Relaxed point defects in Ga3AlTe4 (P3m1)

Each is one defect in a periodic cell, named by the atoms that it adds and removes. Nearby atoms may have rearranged, and its site needn't be the most stable one. Unless it was free, the lattice is the bulk crystal's, which may come from another functional.

Al in place of one Te atom (Al8Ga21Te27, charge -3), relaxed in r2SCAN+rVV10:
56
Lattice="8.1388 7.0484 0 -2.0347 10.5726 0 0 0 17.0776" pbc="T T T"
Te 0.071 4.535 1.723
Te 6.201 15.149 1.745
Te 4.147 4.568 1.812
Te 2.108 8.115 1.788
Te 4.13 11.586 1.82
Te 0.011 11.661 1.925
Te 6.24 8.134 1.953
Ga 2.047 5.74 3.116
Ga 6.2 5.702 3.062
Ga 0.052 9.252 3.078
Ga 4.105 9.251 3.12
Ga 2.113 12.787 3.103
Ga 6.194 12.788 3.115
Ga 0.071 2.371 3.28
Ga 6.097 5.585 5.476
Ga 1.435 5.689 5.532
Ga 0.041 9.227 5.508
Ga 4.109 9.227 5.548
Ga 6.795 12.724 5.542
Ga 2.2 12.757 5.528
Ga 0.071 2.247 5.769
Te 3.939 4.565 6.618
Te 6.134 7.918 6.738
Te 4.36 11.625 6.659
Te 2.047 8.035 6.779
Te 0.172 11.53 6.763
Te 6.174 15.09 6.757
Te 0.023 4.031 7.717
Al -0.06 2.64 10.132
Te 3.916 9.583 10.238
Te 2.015 13.066 10.243
Te 6 5.999 10.262
Te -0.081 9.476 10.302
Te 6.032 13.12 10.344
Te 2.009 6.066 10.351
Ga 6.184 8.518 11.225
Ga -0.224 12.013 11.257
Ga -0.034 4.715 11.477
Ga 4.023 4.811 11.544
Ga 4.022 11.897 11.532
Ga 1.985 8.393 11.585
Ga 6 15.45 11.563
Al 6.054 8.41 13.755
Al -0.085 11.919 13.775
Al -0.065 4.897 13.944
Al 4.006 4.836 14.018
Al 1.987 8.386 14.047
Al 4.006 11.891 14.007
Al 6.035 15.436 14.03
Te -0.077 2.484 15.166
Te 6.019 6.099 15.22
Te -0.07 9.617 15.238
Te 1.92 13.031 15.235
Te 1.966 6.025 15.302
Te 4.058 9.536 15.254
Te 6.017 13.083 15.295

Al in place of one Te atom (Al8Ga21Te27, charge +2, atomic moments summing to 0.5 μB), loosely relaxed in r2SCAN+rVV10:
56
Lattice="8.1388 7.0484 0 -2.0347 10.5726 0 0 0 17.0776" pbc="T T T"
Te 0.052 4.757 1.846
Te 4.123 4.724 1.881
Te 6.138 8.248 1.859
Te 2.094 8.264 1.872
Te 0.065 11.768 1.856
Te 4.108 11.777 1.908
Te 6.156 15.307 1.867
Ga 0.042 2.391 3.056
Ga 2.075 5.918 3.126
Ga 6.144 5.912 3.128
Ga 0.039 9.431 3.127
Ga 6.142 12.965 3.126
Ga 4.12 9.423 3.15
Ga 2.048 12.954 3.153
Ga 0.055 2.422 5.483
Ga 2.072 5.922 5.559
Ga 6.163 5.884 5.563
Ga 0.041 9.406 5.562
Ga 4.061 9.461 5.602
Ga 6.141 12.917 5.557
Ga 2.107 12.986 5.597
Te 0.06 4.709 6.819
Te 4.121 4.758 6.841
Te 6.222 8.27 6.829
Te 0.003 11.781 6.819
Te 6.159 15.272 6.815
Te 2.078 8.256 6.864
Te 4.118 11.787 6.875
Al -0.002 0.665 9.124
Te 1.895 5.799 10.194
Te 6.159 5.874 10.249
Te 6.035 12.835 10.187
Te 1.807 12.945 10.214
Te 4.2 9.308 10.258
Te -0.03 9.376 10.266
Ga -0.487 11.882 11.418
Ga 3.928 4.683 11.533
Ga 2.119 8.163 11.522
Ga 6.425 8.301 11.525
Ga 3.927 11.715 11.466
Ga 6.126 15.191 11.543
Ga -0.104 4.972 11.687
Al -0.167 11.794 13.938
Al 3.994 11.755 13.95
Al 4.017 4.726 14.019
Al 1.998 8.212 14.004
Al 6.161 8.26 14.033
Al 6.073 15.228 14.019
Al -0.065 4.666 14.174
Te 6.067 5.885 15.229
Te -0.047 9.435 15.195
Te 4.044 9.4 15.191
Te 1.922 12.906 15.171
Te 1.988 5.899 15.312
Te 5.988 12.91 15.305
Te -0.04 2.35 15.43

Te in place of one Ga atom (Al7Ga20Te29, charge +1), relaxed in r2SCAN+rVV10:
56
Lattice="8.1388 7.0484 0 -2.0347 10.5726 0 0 0 17.0776" pbc="T T T"
Te 0.033 4.687 1.81
Te 4.1 4.693 1.803
Te 2.056 8.223 1.803
Te 6.143 8.227 1.803
Te 0.032 11.747 1.784
Te 4.088 11.756 1.813
Te 6.147 15.278 1.805
Ga 0.031 2.339 3.076
Ga 2.054 5.875 3.063
Ga 6.122 5.875 3.057
Ga 0.022 9.417 3.073
Ga 4.087 9.398 3.058
Ga 2.035 12.924 3.078
Ga 6.124 12.926 3.061
Ga 0.025 2.348 5.507
Ga 2.053 5.874 5.491
Ga 6.114 5.88 5.483
Ga 0.021 9.415 5.504
Ga 4.084 9.397 5.486
Ga 2.047 12.917 5.51
Ga 6.124 12.922 5.489
Te 6.13 8.224 6.749
Te 6.129 15.275 6.736
Te 0.032 4.7 6.755
Te 4.1 4.696 6.754
Te 2.064 8.22 6.753
Te 4.106 11.74 6.752
Te 0.031 11.751 6.803
Te 6.104 5.979 10.223
Te 6.118 13.032 10.246
Te 2.075 5.767 10.273
Te -0.078 8.874 10.266
Te 3.91 9.366 10.25
Te 7.618 9.668 10.304
Te 2.462 13.043 10.28
Te -0.041 11.787 11.046
Ga 4.172 4.796 11.589
Ga -0.034 4.879 11.631
Ga 2.059 8.076 11.64
Ga 5.877 8.201 11.641
Ga 4.244 11.634 11.618
Ga 5.907 15.275 11.658
Al -0.014 11.738 13.823
Al -0.027 4.795 14.092
Al 4.088 4.762 14.065
Al 2.069 8.171 14.106
Al 6 8.175 14.106
Al 4.159 11.696 14.088
Al 6.003 15.249 14.122
Te 0.011 2.33 15.118
Te 1.991 12.882 15.111
Te -0.031 9.454 15.161
Te 2.028 5.851 15.396
Te 6.061 5.876 15.449
Te 4.035 9.401 15.42
Te 6.081 12.935 15.437

Te in place of one Ga atom (Al7Ga20Te29, charge -1), loosely relaxed in r2SCAN+rVV10:
56
Lattice="8.1388 7.0484 0 -2.0347 10.5726 0 0 0 17.0776" pbc="T T T"
Te 0.042 4.7 1.814
Te 4.102 4.713 1.796
Te 2.078 8.221 1.786
Te 6.142 8.221 1.81
Te 0.027 11.733 1.835
Te 4.121 11.722 1.816
Te 6.144 15.263 1.781
Ga 0.013 2.356 3.097
Ga 2.066 5.888 3.073
Ga 6.135 5.864 3.059
Ga 0.026 9.368 3.084
Ga 4.091 9.382 3.089
Ga 2.07 12.929 3.058
Ga 6.128 12.928 3.074
Ga 0.007 2.35 5.526
Ga 6.109 5.845 5.48
Ga 2.062 5.885 5.495
Ga 0.017 9.382 5.518
Ga 4.067 9.388 5.514
Ga 2.055 12.909 5.486
Ga 6.106 12.929 5.502
Te 0.034 4.726 6.74
Te 6.108 8.183 6.737
Te 4.09 4.675 6.764
Te 2.065 8.212 6.79
Te 0.037 11.744 6.76
Te 4.092 11.741 6.776
Te 6.115 15.266 6.766
Te -0.48 2.611 9.714
Te -0.071 9.357 10.099
Te 2 5.853 10.329
Te 6.057 5.946 10.263
Te 3.904 9.418 10.341
Te 5.862 13.058 10.318
Te 1.885 12.873 10.454
Ga -0.174 4.629 11.352
Ga 6.141 8.367 11.387
Ga 1.818 8.271 11.498
Ga 6.138 15.428 11.497
Ga 4.099 4.737 11.565
Ga 4.006 11.719 11.649
Te 1.816 2.061 12.274
Al 0.06 4.581 13.841
Al 6.227 8.264 13.894
Al 4.127 4.654 14.038
Al 2.024 8.22 13.96
Al 6.171 15.355 13.974
Al 4.126 11.754 14.113
Al 0.223 11.843 14.646
Te 2.019 5.827 15.173
Te 6.155 5.95 15.225
Te 4.115 9.331 15.218
Te 6.222 12.957 15.193
Te -0.052 2.402 15.44
Te 0.064 9.346 15.425
Te 2.317 13.051 15.616

Te in place of one Ga atom (Al7Ga20Te29, charge -3), loosely relaxed in r2SCAN+rVV10:
56
Lattice="8.1388 7.0484 0 -2.0347 10.5726 0 0 0 17.0776" pbc="T T T"
Te -0.006 4.699 1.796
Te 2.043 8.209 1.821
Te 6.113 8.206 1.786
Te 4.08 11.726 1.828
Te 4.057 4.719 1.855
Te -0.003 11.738 1.896
Te 6.069 15.239 1.862
Ga -0.045 2.367 3.111
Ga 1.993 5.874 3.115
Ga 6.078 5.892 3.123
Ga -0.019 9.354 3.121
Ga 4.077 9.374 3.089
Ga 2.052 12.932 3.121
Ga 6.095 12.888 3.123
Ga -0.024 2.344 5.547
Ga 2.018 5.857 5.537
Ga 6.093 5.867 5.541
Ga 4.094 9.356 5.51
Ga -0.012 9.366 5.556
Ga 2.053 12.911 5.554
Ga 6.103 12.882 5.551
Te 0.01 4.679 6.83
Te 4.067 4.701 6.797
Te 2.068 8.207 6.789
Te 6.114 8.204 6.832
Te 0.005 11.737 6.778
Te 4.093 11.687 6.797
Te 6.084 15.238 6.803
Te 0.022 9.181 9.745
Te 2.321 13.076 9.753
Te 0.089 2.252 10.209
Te 2.113 5.738 10.251
Te 4.018 9.381 10.3
Te 6.253 12.941 10.26
Te 6.122 5.901 10.377
Ga 1.847 8.134 11.332
Ga 4.081 11.904 11.313
Ga 6.34 15.401 11.401
Ga 4.138 4.445 11.459
Ga 0.068 4.521 11.464
Ga 6.197 8.32 11.456
Te 0.895 11.262 12.581
Al 1.666 8.762 13.727
Al 3.48 11.833 13.728
Al -0.023 4.748 13.933
Al 6.035 8.332 13.91
Al 6.189 15.358 13.927
Al 3.96 4.631 13.967
Al 0.027 11.738 14.879
Te 3.897 9.512 15.033
Te 5.952 12.944 14.99
Te 6.045 5.926 15.075
Te 1.981 6.026 15.061
Te -0.188 2.468 15.383
Te -0.151 9.235 15.721
Te 2.116 13.149 15.717

Te in place of one Ga atom (Al7Ga20Te29, charge -2, atomic moments summing to 0.6 μB), loosely relaxed in r2SCAN+rVV10:
56
Lattice="8.1388 7.0484 0 -2.0347 10.5726 0 0 0 17.0776" pbc="T T T"
Te -0.009 4.704 1.777
Te 4.068 4.719 1.834
Te 2.037 8.222 1.785
Te 6.108 8.211 1.781
Te 4.085 11.731 1.821
Te 6.074 15.247 1.829
Te -0.002 11.747 1.853
Ga -0.039 2.37 3.081
Ga 1.997 5.886 3.072
Ga 6.094 5.89 3.103
Ga -0.022 9.373 3.08
Ga 4.062 9.374 3.07
Ga 2.049 12.933 3.1
Ga 6.101 12.905 3.108
Ga -0.026 2.36 5.517
Ga 2.018 5.872 5.493
Ga 6.099 5.9 5.524
Ga -0.013 9.396 5.51
Ga 4.085 9.385 5.495
Ga 2.051 12.927 5.533
Ga 6.113 12.899 5.539
Te 0.025 4.694 6.807
Te 4.071 4.722 6.764
Te 2.048 8.223 6.761
Te 6.113 8.226 6.812
Te 4.09 11.711 6.782
Te 0.002 11.754 6.759
Te 6.102 15.263 6.781
Te 2.379 13.128 9.722
Te -0.002 9.399 10.118
Te 0.046 2.294 10.222
Te 2.093 5.766 10.229
Te 6.273 12.969 10.245
Te 6.114 5.934 10.342
Te 4.001 9.399 10.331
Ga 4.074 11.931 11.309
Ga 4.137 4.49 11.427
Ga 1.924 8.102 11.436
Ga 0.072 4.556 11.479
Ga 6.188 8.319 11.482
Ga 6.2 15.345 11.501
Te 0.951 11.281 12.484
Al 3.68 11.803 13.771
Al 3.945 4.62 13.937
Al -0.024 4.724 13.947
Al 6.026 8.277 13.935
Al 1.746 8.573 13.853
Al 6.101 15.298 14.001
Al -0.04 11.638 14.778
Te 5.994 5.885 15.136
Te 1.978 5.977 15.12
Te 3.921 9.478 15.093
Te 5.958 12.888 15.078
Te -0.177 2.424 15.37
Te 2.064 13.056 15.599
Te -0.165 9.17 15.7

Te in place of one Al atom (Al6Ga21Te29, charge +1), loosely relaxed in r2SCAN+rVV10:
56
Lattice="8.1388 7.0484 0 -2.0347 10.5726 0 0 0 17.0776" pbc="T T T"
Te 0.021 4.682 1.781
Te 4.1 4.685 1.781
Te 2.059 8.217 1.77
Te 6.15 8.226 1.785
Te 0.025 11.743 1.785
Te 4.069 11.747 1.793
Te 6.141 15.267 1.782
Ga 2.048 5.874 3.032
Ga 6.127 5.866 3.039
Ga 0.022 9.397 3.047
Ga 4.078 9.386 3.037
Ga 6.11 12.92 3.039
Ga 0.028 2.346 3.066
Ga 2.029 12.92 3.066
Ga 0.016 2.348 5.492
Ga 2.046 5.863 5.467
Ga 6.109 5.879 5.473
Ga 0.017 9.392 5.476
Ga 4.084 9.393 5.47
Ga 2.052 12.913 5.491
Ga 6.112 12.912 5.47
Te 0.026 4.7 6.741
Te 4.092 4.692 6.738
Te 2.064 8.209 6.729
Te 6.128 8.22 6.744
Te 4.1 11.732 6.746
Te 6.124 15.264 6.721
Te 0.028 11.736 6.758
Te -0.142 2.441 10.247
Te 6.099 5.866 10.266
Te -0.026 9.2 10.292
Te 4.032 9.351 10.267
Te 6.057 12.921 10.313
Te 2.114 13.003 10.28
Te 2.012 5.86 10.356
Ga -0.032 11.659 10.915
Ga 6.061 8.179 11.578
Ga 4.097 11.661 11.574
Ga -0.028 4.774 11.675
Ga 4.085 4.791 11.665
Ga 2.096 8.189 11.691
Ga 6.005 15.235 11.676
Te 1.99 2.364 13.342
Al 4.09 11.691 14.044
Al 6.06 8.203 14.064
Al -0.087 4.832 14.171
Al 4.133 4.819 14.158
Al 1.953 8.266 14.171
Al 6.164 15.349 14.154
Te -0.042 2.399 15.328
Te -0.01 9.494 15.3
Te 2.023 12.932 15.267
Te 2.021 5.894 15.4
Te 6.144 5.939 15.432
Te 4.074 9.394 15.371
Te 5.967 12.989 15.394

Te in place of one Al atom (Al6Ga21Te29, charge -1), relaxed in r2SCAN+rVV10:
56
Lattice="8.1388 7.0484 0 -2.0347 10.5726 0 0 0 17.0776" pbc="T T T"
Te 0.04 4.723 1.818
Te 4.099 4.677 1.786
Te 2.068 8.213 1.766
Te 6.117 8.178 1.82
Te 0.038 11.736 1.79
Te 4.099 11.735 1.781
Te 6.122 15.261 1.777
Ga 0.016 2.346 3.036
Ga 0.017 9.378 3.039
Ga 4.075 9.383 3.049
Ga 6.12 5.837 3.071
Ga 2.069 5.884 3.059
Ga 2.057 12.907 3.061
Ga 6.111 12.929 3.055
Ga 0.02 2.349 5.464
Ga 2.07 5.888 5.48
Ga 6.135 5.86 5.49
Ga 0.032 9.371 5.473
Ga 4.093 9.389 5.474
Ga 2.08 12.925 5.489
Ga 6.132 12.922 5.482
Te 0.049 4.696 6.736
Te 6.141 8.217 6.737
Te 0.042 11.736 6.719
Te 4.126 11.728 6.748
Te 4.103 4.706 6.752
Te 2.082 8.22 6.765
Te 6.146 15.262 6.761
Te 2.299 13.085 9.98
Te -0.066 2.432 10.184
Te 0.052 9.362 10.195
Te 2.005 5.852 10.383
Te 6.142 5.981 10.352
Te 4.102 9.349 10.373
Te 6.157 12.986 10.357
Ga 0.22 11.866 10.938
Ga 4.088 11.767 11.509
Ga 4.128 4.687 11.556
Ga 6.145 15.366 11.639
Ga -0.004 4.671 11.711
Ga 2.027 8.226 11.656
Ga 6.213 8.277 11.722
Te 1.83 2.034 13.353
Al 4.052 4.686 14.032
Al 3.994 11.72 13.977
Al 1.807 8.251 14.133
Al 6.143 15.389 14.127
Al -0.075 4.526 14.211
Al 6.129 8.337 14.237
Te 3.903 9.402 15.248
Te 1.898 12.862 15.196
Te 5.938 12.99 15.219
Te 1.998 5.833 15.265
Te 6.04 5.901 15.298
Te -0.077 9.36 15.492
Te -0.475 2.564 15.889

Te in place of one Al atom (Al6Ga21Te29, charge -3), relaxed in r2SCAN+rVV10:
56
Lattice="8.1388 7.0484 0 -2.0347 10.5726 0 0 0 17.0776" pbc="T T T"
Te 2.044 8.224 1.747
Te 6.087 15.256 1.724
Te 0.016 4.737 1.783
Te 4.062 4.732 1.804
Te 6.08 8.18 1.792
Te 0.003 11.742 1.783
Te 4.108 11.707 1.797
Ga -0.03 2.361 3.013
Ga -0.026 9.371 3.012
Ga 2.045 12.921 3.019
Ga 6.104 12.941 3.042
Ga 6.114 5.849 3.062
Ga 2.026 5.908 3.063
Ga 4.055 9.369 3.066
Ga -0.035 2.363 5.447
Ga 2.024 5.917 5.48
Ga 6.104 5.865 5.481
Ga -0.019 9.375 5.454
Ga 4.049 9.379 5.485
Ga 2.049 12.928 5.452
Ga 6.102 12.941 5.469
Te 0.008 4.713 6.73
Te 4.064 4.708 6.73
Te 6.098 8.214 6.745
Te 4.094 11.738 6.736
Te -0.002 11.751 6.687
Te 2.026 8.24 6.789
Te 6.107 15.27 6.775
Te -0.202 2.507 9.914
Te 2.232 13.088 9.927
Te 0.021 9.478 10.197
Te 2.008 5.913 10.366
Te 6.14 6.019 10.394
Te 6.049 13.035 10.441
Te 4.057 9.468 10.512
Ga 0.006 12.061 10.878
Ga -0.047 4.639 11.587
Ga 4.132 4.671 11.575
Ga 1.954 8.277 11.676
Ga 6.27 8.379 11.68
Ga 3.92 11.903 11.701
Ga 6.177 15.439 11.691
Te 2.075 2.049 13.334
Al 0.24 4.13 14.017
Al 3.904 4.188 14.017
Al 1.816 8.186 14.156
Al 6.247 8.283 14.199
Al 3.986 11.851 14.234
Al 6.218 15.336 14.187
Te 6.28 12.846 15.048
Te 6.009 5.828 15.078
Te 2.042 5.714 15.177
Te 3.966 9.336 15.167
Te -0.008 9.374 15.533
Te -0.405 2.439 15.927
Te 2.472 13.079 15.927

Te in place of one Al atom (Al6Ga21Te29, charge -2, atomic moments summing to 0.6 μB), loosely relaxed in r2SCAN+rVV10:
56
Lattice="8.1388 7.0484 0 -2.0347 10.5726 0 0 0 17.0776" pbc="T T T"
Te 6.093 15.263 1.738
Te 0.019 4.722 1.788
Te 4.071 4.716 1.798
Te 2.045 8.223 1.754
Te 6.095 8.19 1.798
Te 0.004 11.745 1.8
Te 4.099 11.722 1.806
Ga -0.022 2.361 3.039
Ga -0.019 9.374 3.025
Ga 2.041 12.924 3.044
Ga 6.107 12.941 3.046
Ga 2.032 5.9 3.057
Ga 6.112 5.852 3.062
Ga 4.057 9.372 3.057
Ga -0.023 2.363 5.468
Ga 2.033 5.91 5.476
Ga 6.113 5.872 5.482
Ga -0.01 9.38 5.462
Ga 4.059 9.39 5.477
Ga 2.056 12.927 5.474
Ga 6.107 12.939 5.472
Te 0.017 4.716 6.733
Te 4.074 4.714 6.73
Te 6.102 8.22 6.745
Te 0.007 11.748 6.705
Te 4.104 11.737 6.742
Te 2.039 8.237 6.772
Te 6.115 15.271 6.769
Te -0.165 2.469 9.991
Te 2.216 13.063 9.962
Te 0.024 9.443 10.229
Te 2.011 5.888 10.378
Te 6.142 5.98 10.362
Te 4.045 9.417 10.439
Te 6.07 12.996 10.409
Ga 0.033 11.998 10.972
Ga -0.027 4.627 11.598
Ga 4.134 4.662 11.562
Ga 6.219 8.331 11.645
Ga 3.961 11.837 11.623
Ga 1.973 8.256 11.681
Ga 6.161 15.389 11.665
Te 2.056 2.082 13.432
Al 3.978 4.384 14.032
Al 0.137 4.337 14.075
Al 3.997 11.799 14.131
Al 1.828 8.214 14.16
Al 6.19 8.281 14.151
Al 6.2 15.349 14.157
Te 6.029 5.857 15.147
Te 6.193 12.882 15.101
Te 2.045 5.768 15.229
Te 3.971 9.354 15.195
Te -0.03 9.373 15.507
Te 2.367 13.018 15.748
Te -0.366 2.434 15.812

One interstitial Al atom (Al17Ga48Te64, charge +3), relaxed in r2SCAN+rVV10:
129
Lattice="16.2775 0 0 8.1388 14.0968 0 0 0 17.0776" pbc="T T T"
Te 2.04 1.176 1.798
Te 6.101 1.178 1.813
Te 10.176 1.178 1.802
Te 14.238 1.179 1.791
Te 4.071 4.697 1.81
Te 8.14 4.702 1.808
Te 12.214 4.704 1.796
Te 16.282 4.722 1.783
Te 6.114 8.231 1.823
Te 10.17 8.225 1.822
Te 14.251 8.217 1.803
Te 18.323 8.217 1.801
Te 8.143 11.748 1.799
Te 12.233 11.736 1.79
Te 16.288 11.745 1.795
Te 20.331 11.736 1.788
Ga 16.278 2.374 3.016
Ga 10.203 12.912 3.02
Ga 22.364 12.917 3.021
Ga 4.066 2.348 3.066
Ga 8.146 2.354 3.065
Ga 12.212 2.355 3.054
Ga 6.11 5.871 3.073
Ga 10.183 5.865 3.07
Ga 14.25 5.871 3.07
Ga 18.318 5.876 3.074
Ga 8.145 9.418 3.071
Ga 12.224 9.39 3.065
Ga 16.29 9.395 3.056
Ga 20.348 9.397 3.072
Ga 14.262 12.918 3.063
Ga 18.315 12.925 3.064
Ga 16.272 2.407 5.437
Ga 10.227 12.898 5.442
Ga 22.323 12.902 5.443
Ga 4.146 2.395 5.511
Ga 8.151 2.356 5.5
Ga 12.131 2.398 5.497
Ga 6.111 5.863 5.504
Ga 10.182 5.858 5.504
Ga 14.245 5.877 5.502
Ga 18.321 5.883 5.505
Ga 8.143 9.309 5.518
Ga 12.219 9.394 5.495
Ga 16.287 9.394 5.488
Ga 20.347 9.398 5.503
Ga 14.257 12.92 5.493
Ga 18.311 12.923 5.496
Te 1.986 1.151 6.706
Te 14.271 1.158 6.698
Te 8.135 11.806 6.694
Te 6.119 1.168 6.769
Te 10.167 1.169 6.779
Te 4.07 4.709 6.786
Te 8.143 4.697 6.767
Te 12.215 4.708 6.788
Te 16.281 4.7 6.771
Te 6.096 8.212 6.776
Te 10.191 8.212 6.773
Te 14.25 8.224 6.757
Te 18.315 8.227 6.768
Te 12.221 11.744 6.761
Te 16.283 11.743 6.754
Te 20.341 11.747 6.773
Al 8.141 14.094 8.56
Te 12.193 9.389 10.236
Te 20.349 9.389 10.245
Te 14.25 12.931 10.243
Te 4.068 2.347 10.27
Te 8.136 2.348 10.28
Te 12.201 2.353 10.27
Te 6.1 5.876 10.272
Te 10.166 5.871 10.278
Te 14.225 5.877 10.262
Te 18.323 5.885 10.257
Te 8.136 9.399 10.268
Te 16.269 9.399 10.267
Te 10.144 12.939 10.348
Te 18.302 12.93 10.268
Te 22.427 12.948 10.341
Te 16.277 2.291 10.352
Ga 16.276 4.803 11.532
Ga 14.226 8.239 11.539
Ga 18.305 8.239 11.541
Ga 16.262 11.743 11.546
Ga 20.253 11.689 11.547
Ga 2.092 1.195 11.623
Ga 6.104 1.169 11.555
Ga 10.165 1.181 11.561
Ga 14.18 1.2 11.621
Ga 4.069 4.699 11.552
Ga 8.125 4.699 11.557
Ga 12.194 4.699 11.557
Ga 6.097 8.218 11.553
Ga 10.171 8.218 11.552
Ga 8.141 11.685 11.621
Ga 12.308 11.686 11.551
Al 6.1 1.166 14.039
Al 10.161 1.174 14.042
Al 4.068 4.699 14.033
Al 8.129 4.697 14.041
Al 12.195 4.7 14.037
Al 16.271 4.674 14.028
Al 6.097 8.221 14.034
Al 10.171 8.226 14.036
Al 14.23 8.231 14.023
Al 18.31 8.225 14.023
Al 12.204 11.744 14.049
Al 16.266 11.746 14.031
Al 20.356 11.748 14.041
Al 2.06 1.181 14.092
Al 14.214 1.183 14.091
Al 8.14 11.718 14.09
Te 8.129 2.347 15.302
Te 16.276 2.344 15.307
Te 4.093 2.363 15.322
Te 12.181 2.36 15.32
Te 6.096 5.874 15.298
Te 10.166 5.876 15.295
Te 14.248 5.871 15.267
Te 18.295 5.866 15.271
Te 8.133 9.367 15.321
Te 12.206 9.396 15.306
Te 16.273 9.392 15.278
Te 20.341 9.401 15.292
Te 10.174 12.917 15.313
Te 14.238 12.915 15.306
Te 18.313 12.911 15.284
Te 22.382 12.917 15.31

One interstitial Ga atom (Al16Ga49Te64, charge +2, atomic moments summing to 0.7 μB), relaxed in r2SCAN+rVV10:
129
Lattice="16.2775 0 0 8.1388 14.0968 0 0 0 17.0776" pbc="T T T"
Te 2.04 1.177 1.783
Te 6.115 1.17 1.782
Te 10.164 1.17 1.779
Te 14.242 1.176 1.783
Te 4.072 4.712 1.783
Te 8.142 4.701 1.797
Te 12.211 4.711 1.778
Te 16.28 4.709 1.782
Te 6.097 8.219 1.783
Te 10.183 8.22 1.783
Te 14.247 8.224 1.804
Te 18.316 8.224 1.802
Te 8.139 11.744 1.785
Te 12.218 11.744 1.781
Te 16.283 11.746 1.802
Te 20.341 11.742 1.78
Ga 4.083 2.356 3.02
Ga 12.2 2.357 3.015
Ga 16.281 2.36 3.024
Ga 8.142 9.387 3.02
Ga 10.187 12.918 3.023
Ga 22.375 12.918 3.026
Ga 8.143 2.35 3.053
Ga 6.109 5.874 3.055
Ga 10.181 5.874 3.053
Ga 14.247 5.871 3.054
Ga 18.318 5.872 3.055
Ga 12.211 9.399 3.054
Ga 16.285 9.398 3.063
Ga 20.354 9.399 3.056
Ga 14.248 12.923 3.053
Ga 18.32 12.925 3.054
Ga 4.144 2.392 5.447
Ga 12.135 2.393 5.442
Ga 16.277 2.387 5.445
Ga 8.139 9.312 5.448
Ga 10.209 12.905 5.444
Ga 22.351 12.906 5.447
Ga 8.142 2.352 5.483
Ga 6.108 5.873 5.485
Ga 10.178 5.873 5.485
Ga 14.246 5.877 5.484
Ga 18.315 5.878 5.485
Ga 12.213 9.4 5.483
Ga 16.282 9.399 5.491
Ga 20.347 9.399 5.486
Ga 14.248 12.922 5.482
Ga 18.314 12.922 5.484
Te 2.053 1.186 6.669
Te 6.111 1.175 6.745
Te 10.169 1.175 6.744
Te 14.216 1.191 6.665
Te 4.072 4.702 6.746
Te 8.141 4.699 6.743
Te 12.21 4.704 6.747
Te 16.279 4.702 6.747
Te 6.101 8.218 6.746
Te 10.179 8.22 6.746
Te 14.243 8.224 6.745
Te 18.315 8.222 6.747
Te 8.14 11.722 6.662
Te 12.214 11.747 6.747
Te 20.345 11.748 6.748
Te 16.278 11.751 6.745
Ga 0 0 8.552
Te 4.071 2.347 10.304
Te 8.136 2.343 10.303
Te 12.201 2.345 10.305
Te 6.1 5.871 10.303
Te 10.173 5.871 10.304
Te 14.235 5.876 10.3
Te 18.317 5.878 10.301
Te 8.136 9.392 10.304
Te 12.207 9.389 10.299
Te 16.275 9.393 10.301
Te 20.343 9.386 10.301
Te 14.251 12.919 10.301
Te 18.302 12.92 10.301
Te 16.277 2.374 10.392
Te 10.201 12.905 10.387
Te 22.358 12.907 10.38
Ga 2.069 1.19 11.625
Ga 6.103 1.17 11.582
Ga 10.164 1.17 11.582
Ga 14.203 1.19 11.624
Ga 4.068 4.696 11.582
Ga 8.134 4.694 11.575
Ga 12.201 4.695 11.581
Ga 16.276 4.797 11.613
Ga 6.099 8.214 11.581
Ga 10.17 8.216 11.58
Ga 14.24 8.222 11.579
Ga 18.305 8.222 11.58
Ga 8.137 11.704 11.622
Ga 12.294 11.695 11.617
Ga 16.275 11.737 11.58
Ga 20.257 11.693 11.614
Al 2.045 1.179 14.097
Al 6.1 1.173 14.063
Al 10.17 1.173 14.063
Al 14.228 1.177 14.096
Al 4.067 4.697 14.063
Al 8.135 4.697 14.054
Al 12.205 4.696 14.061
Al 16.275 4.71 14.091
Al 6.103 8.222 14.062
Al 10.169 8.224 14.061
Al 14.239 8.221 14.061
Al 18.31 8.221 14.062
Al 8.137 11.735 14.094
Al 12.218 11.738 14.095
Al 16.275 11.746 14.062
Al 20.334 11.738 14.092
Te 8.136 2.349 15.316
Te 4.079 2.354 15.339
Te 12.196 2.353 15.337
Te 16.276 2.352 15.329
Te 6.104 5.871 15.316
Te 10.17 5.872 15.312
Te 14.233 5.875 15.331
Te 18.317 5.875 15.331
Te 8.137 9.385 15.337
Te 12.206 9.384 15.333
Te 16.276 9.395 15.318
Te 20.347 9.385 15.332
Te 10.177 12.917 15.333
Te 14.25 12.925 15.334
Te 18.304 12.924 15.332
Te 22.375 12.916 15.333
